Relaxed structures: R-3m KLaS2(10-11) on R-3m YOF(0001)

4 cells of KLaS2(10-11) on 10 of YOF(0001), with [01-1-1] along [1-210]; the film is strained by +2.4% and −3.7% in the plane and +0.4% along its normal. The learned potential PET-MAD placed the film on the substrate, for up to three pairs of terminations. DFT then relaxed up to 6 Å on each side of the interface, with the rest of the substrate held and the rest of the film rigid, and the same atoms of each slab alone.

The interface (60 F, 20 K, 20 La, 60 O, 40 S and 60 Y atoms), relaxed in r2SCAN+rVV10:
260
Lattice="-7.5721 0 0 -1.893 -16.394 0 0 0 50.4" pbc="T T F"
F -7.569 -15.297 6.752
F -3.784 -15.297 6.752
F -5.676 -12.018 6.752
F -1.891 -12.018 6.752
F -7.569 -8.74 6.752
F -3.784 -8.74 6.752
F -5.676 -5.461 6.752
F -1.891 -5.461 6.752
F -7.569 -2.182 6.752
F -3.784 -2.182 6.752
Y -5.679 -14.209 7.815
Y -1.893 -14.209 7.815
Y -7.572 -10.93 7.815
Y -3.786 -10.93 7.815
Y -5.679 -7.651 7.815
Y -1.893 -7.651 7.815
Y -7.572 -4.372 7.815
Y -3.786 -4.372 7.815
Y -5.679 -1.093 7.815
Y -1.893 -1.093 7.815
O -7.571 -13.115 8.386
O -3.784 -13.115 8.386
O -5.678 -9.836 8.386
O -1.891 -9.836 8.386
O -7.571 -6.558 8.386
O -3.784 -6.558 8.386
O -5.678 -3.279 8.386
O -1.891 -3.279 8.386
O -7.571 0 8.386
O -3.784 0 8.386
O -5.678 -14.208 10.071
O -1.893 -14.208 10.071
O -7.572 -10.929 10.071
O -3.785 -10.929 10.071
O -5.678 -7.65 10.071
O -1.893 -7.65 10.071
O -7.572 -4.371 10.071
O -3.785 -4.371 10.071
O -5.678 -1.092 10.071
O -1.893 -1.092 10.071
Y -7.573 -13.115 10.633
Y -3.787 -13.115 10.633
Y -5.68 -9.836 10.633
Y -1.894 -9.836 10.633
Y -7.573 -6.557 10.633
Y -3.787 -6.557 10.633
Y -5.68 -3.278 10.633
Y -1.894 -3.278 10.633
Y -3.787 0.001 10.633
Y -0.001 0.001 10.633
F -7.572 -15.301 11.693
F -3.786 -15.301 11.693
F -5.679 -12.022 11.693
F -1.893 -12.022 11.693
F -7.572 -8.743 11.693
F -3.786 -8.743 11.693
F -5.679 -5.465 11.693
F -1.893 -5.465 11.693
F -7.572 -2.186 11.693
F -3.786 -2.186 11.693
F -7.572 -13.115 13.049
F -3.786 -13.115 13.049
F -5.679 -9.836 13.049
F -1.893 -9.836 13.049
F -7.572 -6.558 13.049
F -3.786 -6.558 13.049
F -5.679 -3.279 13.049
F -1.893 -3.279 13.049
F -3.786 0 13.049
F 0 0 13.049
Y -7.572 -15.301 14.095
Y -3.786 -15.301 14.095
Y -5.679 -12.022 14.095
Y -1.893 -12.022 14.095
Y -7.572 -8.743 14.095
Y -3.786 -8.743 14.095
Y -5.679 -5.465 14.095
Y -1.893 -5.465 14.095
Y -7.572 -2.186 14.095
Y -3.786 -2.186 14.095
O -5.679 -14.208 14.651
O -1.893 -14.208 14.651
O -7.572 -10.929 14.651
O -3.786 -10.929 14.651
O -5.679 -7.651 14.651
O -1.893 -7.651 14.651
O -7.572 -4.372 14.651
O -3.786 -4.372 14.651
O -5.679 -1.093 14.651
O -1.893 -1.093 14.651
O -7.572 -15.301 16.368
O -3.786 -15.301 16.368
O -5.679 -12.022 16.368
O -1.893 -12.022 16.368
O -7.572 -8.743 16.368
O -3.786 -8.743 16.368
O -5.679 -5.465 16.368
O -1.893 -5.465 16.368
O -7.572 -2.186 16.368
O -3.786 -2.186 16.368
Y -5.679 -14.208 16.924
Y -1.893 -14.208 16.924
Y -7.572 -10.929 16.924
Y -3.786 -10.929 16.924
Y -5.679 -7.651 16.924
Y -1.893 -7.651 16.924
Y -7.572 -4.372 16.924
Y -3.786 -4.372 16.924
Y -5.679 -1.093 16.924
Y -1.893 -1.093 16.924
F -7.572 -13.115 17.97
F -3.786 -13.115 17.97
F -5.679 -9.836 17.97
F -1.893 -9.836 17.97
F -7.572 -6.558 17.97
F -3.786 -6.558 17.97
F -5.679 -3.279 17.97
F -1.893 -3.279 17.97
F -3.786 0 17.97
F 0 0 17.97
F -5.661 -14.21 19.303
F -1.908 -14.219 19.322
F -7.566 -10.882 19.324
F -3.79 -10.895 19.339
F -5.679 -1.131 19.346
F -1.881 -1.105 19.322
F -5.692 -7.621 19.367
F -1.89 -7.635 19.358
F -7.563 -4.396 19.352
F -3.803 -4.403 19.362
Y -9.459 -16.391 20.334
Y -7.57 -13.14 20.32
Y -3.78 -13.112 20.324
Y -5.699 -9.803 20.385
Y -1.879 -9.806 20.386
Y -3.784 -6.519 20.445
Y -5.649 -3.272 20.411
Y -1.901 -3.329 20.421
Y -3.794 -0.049 20.398
Y -7.602 -6.559 20.458
O -7.541 -15.307 20.883
O -3.82 -15.323 20.929
O -5.689 -12.022 20.872
O -1.872 -11.996 20.876
O -7.597 -2.216 20.932
O -7.572 -8.725 21.015
O -3.793 -8.701 20.958
O -1.884 -5.476 21.017
O -5.724 -5.449 21.043
O -3.731 -2.222 20.954
O -9.407 -16.352 22.514
O -7.599 -13.158 22.543
O -3.739 -13.09 22.526
O -5.676 -9.864 22.647
O -1.903 -9.835 22.647
O -3.792 -6.481 22.718
O -5.625 -3.15 22.664
O -3.87 -0.091 22.694
O -7.637 -6.597 22.825
O -1.92 -3.345 22.8
Y -3.765 -15.299 23.144
Y -5.68 -12.104 23.06
Y -1.88 -12.036 23.112
Y -7.544 -2.123 23.108
Y -7.59 -15.26 23.21
Y -3.81 -8.741 23.17
Y -7.581 -8.818 23.347
Y -5.723 -5.448 23.27
Y -3.724 -2.186 23.347
Y -1.891 -5.514 23.452
F -5.569 -14.219 23.968
F -7.497 -11.081 24.087
F -1.697 -1.012 24.114
F -1.978 -14.176 24.22
F -3.789 -10.996 24.298
F -5.612 -7.736 24.321
F -7.41 -4.203 24.301
F -2.186 -7.771 24.452
F -4.265 -4.31 24.63
F -6.347 -0.695 24.762
K -5.601 -10.808 26.091
K -0.872 -2.549 26.104
S -3.654 -1.449 26.252
S -6.923 -13.604 26.443
S -1.944 -5.333 26.399
S -8.195 -9.547 26.488
La -7.606 -16.194 27.24
La -4.319 -3.983 27.234
La -2.664 -7.896 27.281
La -1.456 -12.114 27.453
S -5.101 -6.535 28.22
S -2.363 -14.711 28.28
S -3.729 -10.495 28.318
S -6.579 -2.391 28.329
K -5.146 -13.276 29.091
K -7.939 -5.066 29.12
K -1.924 -0.896 29.12
K -6.582 -9.064 29.176
S -6.585 -15.897 29.944
S -3.258 -3.602 29.913
S -7.975 -11.781 30.014
S -1.809 -7.667 29.997
La -8.88 -14.393 30.95
La -4.135 -6.159 30.926
La -2.729 -10.248 30.982
La -5.545 -2.073 30.951
S -3.602 -12.85 31.918
S -5.021 -8.752 31.918
S -6.441 -4.653 31.918
S -0.289 -0.555 31.918
K -5.007 -15.489 32.785
K -6.427 -11.391 32.785
K -7.846 -7.292 32.785
K -1.694 -3.194 32.785
S -7.837 -14.03 33.65
S -1.685 -9.932 33.65
S -3.105 -5.833 33.65
S -4.524 -1.735 33.65
La -2.576 -12.501 34.616
La -3.995 -8.403 34.616
La -5.415 -4.304 34.616
La -6.835 -0.206 34.616
S -3.469 -15.072 35.579
S -4.889 -10.973 35.579
S -6.308 -6.875 35.579
S -7.728 -2.776 35.579
K -6.294 -13.613 36.446
K -7.714 -9.514 36.446
K -1.561 -5.416 36.446
K -2.981 -1.317 36.446
S -7.705 -16.252 37.312
S -1.552 -12.153 37.312
S -2.972 -8.055 37.312
S -4.392 -3.956 37.312
La -2.434 -14.726 38.27
La -3.833 -10.635 38.275
La -5.273 -6.529 38.27
La -6.672 -2.438 38.275
S -4.811 -13.222 39.191
S -6.199 -9.143 39.188
S -7.65 -5.025 39.191
S -1.466 -0.946 39.188
K -6.223 -15.866 40.144
K -7.606 -11.802 40.15
K -1.491 -7.669 40.144
K -2.874 -3.605 40.15
S -9.068 -14.402 40.934
S -4.336 -6.205 40.934
S -2.827 -10.371 41
S -5.666 -2.174 41
La -3.95 -12.991 41.84
La -5.232 -8.804 41.787
La -6.79 -4.794 41.84
La -0.5 -0.607 41.787
S -4.527 -15.526 42.804
S -5.921 -11.286 42.843
S -7.366 -7.329 42.804
S -1.188 -3.089 42.843
K -8.594 -9.98 43.641
K -3.861 -1.783 43.641

The strained slab of R-3m KLaS2(10-11) alone (20 K, 20 La and 40 S atoms), relaxed in r2SCAN+rVV10:
80
Lattice="-7.5721 0 0 -1.893 -16.394 0 0 0 32" pbc="T T F"
K -5.563 -10.902 6.941
K -0.828 -2.702 6.948
S -8.225 -9.605 7.744
S -3.493 -1.408 7.744
S -6.787 -13.553 7.788
S -2.053 -5.355 7.79
La -7.357 -16.099 8.774
La -8.925 -12.091 8.817
La -2.624 -7.902 8.774
La -4.192 -3.894 8.817
S -3.753 -10.515 9.594
S -6.593 -2.318 9.595
S -2.233 -14.693 9.672
S -5.072 -6.496 9.672
K -5.08 -13.226 10.454
K -6.543 -9.095 10.454
K -7.919 -5.029 10.457
K -1.81 -0.898 10.455
S -6.509 -15.867 11.428
S -7.97 -11.752 11.429
S -1.777 -7.67 11.428
S -3.237 -3.555 11.429
La -8.875 -14.36 12.35
La -2.747 -10.255 12.344
La -4.143 -6.163 12.35
La -5.586 -2.058 12.344
S -3.604 -12.838 13.309
S -5.024 -8.74 13.309
S -6.444 -4.641 13.309
S -0.292 -0.543 13.309
K -5.01 -15.478 14.176
K -6.43 -11.379 14.176
K -7.849 -7.281 14.176
K -1.697 -3.182 14.176
S -7.84 -14.019 15.041
S -1.688 -9.92 15.041
S -3.108 -5.822 15.041
S -4.527 -1.723 15.041
La -2.579 -12.49 16.007
La -3.998 -8.391 16.007
La -5.418 -4.293 16.007
La -6.838 -0.194 16.007
S -3.472 -15.06 16.97
S -4.891 -10.961 16.97
S -6.311 -6.863 16.97
S -7.731 -2.764 16.97
K -6.297 -13.601 17.837
K -7.716 -9.502 17.837
K -1.564 -5.404 17.837
K -2.984 -1.305 17.837
S -7.707 -16.24 18.703
S -1.555 -12.142 18.703
S -2.975 -8.043 18.703
S -4.395 -3.945 18.703
La -2.437 -14.714 19.66
La -3.835 -10.623 19.666
La -5.276 -6.517 19.66
La -6.675 -2.426 19.666
S -4.814 -13.211 20.582
S -6.202 -9.132 20.579
S -7.653 -5.014 20.582
S -1.469 -0.935 20.579
K -6.226 -15.854 21.535
K -7.609 -11.79 21.541
K -1.494 -7.657 21.535
K -2.877 -3.593 21.541
S -9.071 -14.39 22.325
S -4.339 -6.193 22.325
S -2.83 -10.36 22.391
S -5.669 -2.163 22.391
La -3.953 -12.98 23.23
La -5.235 -8.793 23.178
La -6.793 -4.783 23.23
La -0.503 -0.596 23.178
S -4.53 -15.514 24.195
S -5.924 -11.274 24.234
S -7.369 -7.317 24.195
S -1.191 -3.077 24.234
K -8.597 -9.968 25.032
K -3.864 -1.771 25.032
